Relaxed point defects in Bi2Ge2Se5 (P-3m1)

Each is one defect in a periodic cell, named by the atoms that it adds and removes. Nearby atoms may have rearranged, and its site needn't be the most stable one. Unless it was free, the lattice is the bulk crystal's, which may come from another functional.

Bi in place of one Se atom (Bi15Ge14Se34, charge -1), loosely relaxed in r2SCAN+rVV10:
63
Lattice="8.1224 7.0342 0 -2.0306 10.5513 0 0 0 16.3131" pbc="T T T"
Ge 0.002 2.328 1.592
Ge 2.013 5.818 1.605
Ge 6.03 5.835 1.616
Ge -0.045 9.402 1.594
Ge 4.1 9.381 1.593
Ge 2.06 12.846 1.616
Ge 6.101 12.928 1.62
Se 0.023 4.674 3.109
Se 4.124 4.73 3.066
Se 2.049 8.205 3.124
Se 6.107 8.208 3.113
Se -0.011 11.707 3.124
Se 4.028 11.738 3.075
Se 6.105 15.18 3.072
Bi 0.008 7.034 5.09
Bi 4.066 7.023 5.098
Bi 2.042 10.548 5.095
Bi 4.066 14.06 5.114
Bi 0.002 0.034 5.242
Bi 6.133 10.519 5.239
Bi 2.009 3.492 5.263
Se 6.087 5.814 6.725
Se 2.069 5.899 6.718
Se 0.066 9.337 6.708
Se 4.049 9.368 6.714
Se 2.114 12.869 6.726
Se 6.113 12.932 6.712
Bi 0.022 2.338 7.2
Se -0.018 4.739 9.579
Se 4.024 4.702 9.57
Se 2.005 8.22 9.579
Se 6.024 8.203 9.587
Se 0.005 11.723 9.587
Se 4.041 11.729 9.564
Se 6.069 15.267 9.561
Bi 2.033 3.524 11.193
Bi 4.023 7.014 11.196
Bi 8.109 7.024 11.188
Bi -0.013 7.073 11.2
Bi 2.057 10.545 11.192
Bi 6.081 10.565 11.18
Bi 4.054 14.076 11.166
Se -0.014 2.363 13.123
Se 2.012 5.877 13.135
Se 6.091 5.862 13.122
Se -0.013 9.403 13.131
Se 4.072 9.391 13.137
Se 2.039 12.921 13.127
Se 6.076 12.911 13.127
Ge 0 4.674 14.734
Ge 4.064 4.673 14.728
Ge 6.089 8.235 14.727
Ge -0.022 11.707 14.743
Ge 4.047 11.727 14.724
Ge 6.083 15.233 14.723
Ge 2.032 8.189 14.759
Se 2.018 3.533 16.268
Se 0.007 7.032 16.272
Se 4.064 7.057 16.267
Se 6.096 10.521 16.268
Se -1.986 10.569 16.261
Se 2.026 10.564 16.269
Se 4.055 14.071 16.272

Bi in place of one Ge atom (Bi15Ge13Se35, charge +1), relaxed in r2SCAN+rVV10:
63
Lattice="8.1224 7.0342 0 -2.0306 10.5513 0 0 0 16.3131" pbc="T T T"
Se 4.063 14.074 -0.002
Bi -0.001 2.338 1.572
Ge 6.068 5.812 1.607
Ge 2.045 5.897 1.595
Ge 0.018 9.33 1.595
Ge 4.001 9.384 1.592
Ge 2.081 12.89 1.602
Ge 6.058 12.935 1.595
Se 4.078 4.689 3.163
Se 0.018 4.76 3.212
Se 2.044 8.204 3.173
Se 6.045 8.164 3.218
Se 0.073 11.684 3.212
Se 4.073 11.721 3.16
Se 6.111 15.236 3.161
Bi 4.071 14.068 5.147
Bi 2.05 3.515 5.176
Bi 4.047 7.006 5.21
Bi 0.003 7.065 5.208
Bi -2.023 10.54 5.176
Bi 2.072 10.537 5.206
Bi 6.097 10.553 5.177
Se 0.033 2.34 6.766
Se 2.038 5.846 6.789
Se 6.124 5.849 6.768
Se 0.038 9.399 6.788
Se 4.111 9.364 6.786
Se 2.072 12.89 6.766
Se 6.119 12.894 6.769
Se -0.036 4.697 9.558
Se 4.03 4.702 9.552
Se 2.003 8.22 9.554
Se 6.074 8.217 9.551
Se -0.028 11.742 9.555
Se 4.035 11.732 9.551
Se 6.068 15.255 9.552
Bi 0.002 0.007 11.139
Bi 2.013 3.53 11.144
Bi -0.012 7.037 11.139
Bi 4.056 7.039 11.132
Bi 6.077 10.545 11.139
Bi 2.021 10.561 11.138
Bi 4.051 14.072 11.126
Se -0.007 2.359 13.14
Se 2.029 5.878 13.143
Se 6.08 5.874 13.14
Se -0.011 9.388 13.143
Se 4.049 9.395 13.144
Se 2.026 12.914 13.139
Se 6.08 12.909 13.139
Ge 0.011 4.705 14.669
Ge 4.101 4.741 14.657
Ge 2.034 8.201 14.717
Ge 6.054 8.208 14.675
Ge -0.006 11.704 14.662
Ge 3.996 11.731 14.665
Ge 6.108 15.184 14.659
Se 2.074 3.555 16.278
Se 0.006 7.039 16.306
Se 4.064 7.044 16.301
Se -2.017 10.502 16.271
Se 2.037 10.553 16.309
Se 6.047 10.581 16.274

Ge in place of one Se atom (Bi14Ge15Se34, charge -2), loosely relaxed in r2SCAN+rVV10:
63
Lattice="8.1224 7.0342 0 -2.0306 10.5513 0 0 0 16.3131" pbc="T T T"
Ge -0.01 2.314 1.588
Ge 1.994 5.776 1.622
Ge 5.995 5.819 1.65
Ge -0.073 9.424 1.62
Ge 4.147 9.372 1.624
Ge 2.07 12.812 1.656
Ge 6.123 12.941 1.672
Se 0.023 4.693 3.112
Se 4.113 4.714 3.079
Se 2.054 8.2 3.148
Se 6.099 8.203 3.108
Se 0.002 11.698 3.123
Se 4.051 11.745 3.092
Se 6.097 15.196 3.08
Bi 4.05 6.998 5.12
Bi 0 7.06 5.11
Bi 2.074 10.537 5.112
Bi 4.066 14.058 5.168
Bi 0.001 0.153 5.379
Bi 1.9 3.421 5.383
Bi 6.238 10.45 5.364
Se 2.04 5.901 6.73
Se 4.069 9.335 6.733
Se 0.091 9.365 6.724
Se 6.13 12.938 6.74
Se 6.07 5.827 6.763
Se 2.105 12.854 6.75
Ge 0.023 2.334 7.149
Se -0.018 4.716 9.528
Se 6.046 8.221 9.531
Se -0.025 11.747 9.523
Se 4.04 11.733 9.543
Se 6.073 15.275 9.545
Se 4.021 4.706 9.558
Se 2.004 8.224 9.568
Bi 8.114 7.036 11.148
Bi 2.023 10.563 11.144
Bi 6.083 10.557 11.143
Bi 2.019 3.527 11.159
Bi -0.013 7.043 11.167
Bi 4.051 7.037 11.156
Bi 4.057 14.08 11.165
Se -0.013 2.37 13.092
Se 2.008 5.881 13.103
Se 6.092 5.864 13.093
Se -0.014 9.412 13.097
Se 4.071 9.405 13.107
Se 2.052 12.932 13.098
Se 6.079 12.916 13.098
Ge 0.04 4.681 14.724
Ge 4.084 4.662 14.722
Ge 6.058 8.265 14.708
Ge -0.035 11.673 14.737
Ge 4.025 11.728 14.717
Ge 6.075 15.207 14.708
Ge 2.027 8.181 14.766
Se 2.02 10.574 16.25
Se 4.053 14.08 16.244
Se 2.014 3.544 16.26
Se 0.011 7.029 16.254
Se 4.069 7.071 16.252
Se 6.094 10.507 16.262
Se -1.967 10.577 16.251

Ge in place of one Bi atom (Bi13Ge15Se35, charge -1), relaxed in r2SCAN+rVV10:
63
Lattice="8.1224 7.0342 0 -2.0306 10.5513 0 0 0 16.3131" pbc="T T T"
Ge -0.011 2.334 1.605
Ge 2.021 5.85 1.6
Ge 6.092 5.843 1.61
Ge 0.003 9.379 1.603
Ge 6.069 12.97 1.649
Ge 4.143 9.351 1.652
Ge 1.964 12.833 1.652
Se 0.009 4.687 3.148
Se 4.074 4.673 3.148
Se 6.107 8.21 3.131
Se 0.025 11.729 3.12
Se 4.077 11.723 3.15
Se 6.097 15.221 3.127
Se 2.048 8.203 3.152
Bi 2.011 3.482 5.147
Bi 4.112 7.016 5.141
Bi 0.005 7.073 5.143
Bi 6.114 10.5 5.144
Bi 1.994 10.553 5.145
Bi 4.106 14.096 5.149
Ge -2.022 10.548 5.207
Se 0.028 2.197 6.658
Se 2.066 5.858 6.718
Se 6.249 5.927 6.66
Se -0.082 9.441 6.665
Se 4.073 9.365 6.721
Se 2.065 12.903 6.724
Se 6.141 12.873 6.724
Se -0.028 4.693 9.565
Se 4.037 4.71 9.566
Se 1.989 8.222 9.566
Se 6.06 8.22 9.57
Se -0.031 11.74 9.579
Se 4.031 11.734 9.571
Se 6.065 15.257 9.573
Bi 2.022 3.525 11.178
Bi -0.013 7.034 11.17
Bi 4.049 7.043 11.167
Bi 8.113 7.041 11.176
Bi 2.018 10.556 11.177
Bi 6.079 10.555 11.172
Bi 4.052 14.075 11.17
Se -0.016 2.364 13.138
Se 2.022 5.878 13.149
Se 6.077 5.864 13.139
Se -0.001 9.399 13.133
Se 4.055 9.397 13.149
Se 2.024 12.91 13.147
Se 6.075 12.907 13.15
Ge 0 4.684 14.739
Ge 4.065 4.693 14.735
Ge 2.023 8.211 14.744
Ge 6.088 8.232 14.74
Ge 0.014 11.701 14.736
Ge 4.062 11.717 14.743
Ge 6.057 15.228 14.734
Se 0.003 0.003 16.304
Se 2.023 3.53 16.301
Se 0.014 7.041 16.3
Se 4.06 7.033 16.302
Se 6.093 10.527 16.286
Se 2.006 10.561 16.293
Se 4.097 14.097 16.285
